Relaxed crystal structures

Ge8Te7Se (R3m), relaxed in r2SCAN+rVV10:
{"group": "R3m", "cell": {"a": 8.284, "c": 21.624}, "sites": [["Ge", "3a", 0, 0, 0], ["Ge", "3a", 0, 0, 0.4993], ["Ge", "9b", 0.1585, 0.8415, 0.8318], ["Ge", "9b", 0.1654, 0.8346, 0.334], ["Te", "3a", 0, 0, 0.2663], ["Te", "9b", 0.1665, 0.8335, 0.0991], ["Te", "9b", 0.1666, 0.8334, 0.5991], ["Se", "3a", 0, 0, 0.7716]]}

Si8Te7Se (R3m), relaxed in r2SCAN+rVV10:
{"group": "R3m", "cell": {"a": 8.072, "c": 20.802}, "sites": [["Si", "3a", 0, 0, 0], ["Si", "3a", 0, 0, 0.4992], ["Si", "9b", 0.1586, 0.8414, 0.8324], ["Si", "9b", 0.1651, 0.8349, 0.3339], ["Te", "3a", 0, 0, 0.2652], ["Te", "9b", 0.1666, 0.8334, 0.098], ["Te", "9b", 0.1666, 0.8334, 0.598], ["Se", "3a", 0, 0, 0.773]]}

Sn8Te7Se (R3m), relaxed in r2SCAN+rVV10:
{"group": "R3m", "cell": {"a": 8.881, "c": 22.109}, "sites": [["Sn", "3a", 0, 0, 0], ["Sn", "3a", 0, 0, 0.4997], ["Sn", "9b", 0.1575, 0.8425, 0.8294], ["Sn", "9b", 0.1648, 0.8352, 0.3326], ["Te", "3a", 0, 0, 0.2568], ["Te", "9b", 0.1666, 0.8334, 0.0891], ["Te", "9b", 0.1667, 0.8333, 0.589], ["Se", "3a", 0, 0, 0.7604]]}

Si8Te7S (R3m), relaxed in r2SCAN+rVV10:
{"group": "R3m", "cell": {"a": 8.028, "c": 20.882}, "sites": [["Si", "3a", 0, 0, 0], ["Si", "3a", 0, 0, 0.4983], ["Si", "9b", 0.1525, 0.8475, 0.8328], ["Si", "9b", 0.1641, 0.8359, 0.3346], ["Te", "3a", 0, 0, 0.2658], ["Te", "9b", 0.1665, 0.8335, 0.0979], ["Te", "9b", 0.1666, 0.8334, 0.5975], ["S", "3a", 0, 0, 0.7818]]}

Ge8Te7S (R3m), relaxed in r2SCAN+rVV10:
{"group": "R3m", "cell": {"a": 8.251, "c": 21.615}, "sites": [["Ge", "3a", 0, 0, 0], ["Ge", "3a", 0, 0, 0.4987], ["Ge", "9b", 0.1531, 0.8469, 0.8316], ["Ge", "9b", 0.1644, 0.8356, 0.3346], ["Te", "3a", 0, 0, 0.2665], ["Te", "9b", 0.1663, 0.8337, 0.0987], ["Te", "9b", 0.1665, 0.8335, 0.5986], ["S", "3a", 0, 0, 0.7774]]}

Sn8Te7Se (R3m), relaxed in r2SCAN:
{"group": "R3m", "cell": {"a": 8.924, "c": 22.533}, "sites": [["Sn", "3a", 0, 0, 0], ["Sn", "3a", 0, 0, 0.4995], ["Sn", "9b", 0.1577, 0.8423, 0.8303], ["Sn", "9b", 0.1648, 0.8352, 0.3331], ["Te", "3a", 0, 0, 0.2607], ["Te", "9b", 0.1666, 0.8334, 0.0925], ["Te", "9b", 0.1667, 0.8333, 0.5925], ["Se", "3a", 0, 0, 0.7651]]}

Sn8Te7S (R3m), relaxed in r2SCAN+rVV10:
{"group": "R3m", "cell": {"a": 8.847, "c": 22.192}, "sites": [["Sn", "3a", 0, 0, 0], ["Sn", "3a", 0, 0, 0.4993], ["Sn", "9b", 0.1521, 0.8479, 0.8277], ["Sn", "9b", 0.1633, 0.8367, 0.3321], ["Te", "3a", 0, 0, 0.257], ["Te", "9b", 0.1665, 0.8335, 0.0882], ["Te", "9b", 0.1667, 0.8333, 0.588], ["S", "3a", 0, 0, 0.7661]]}
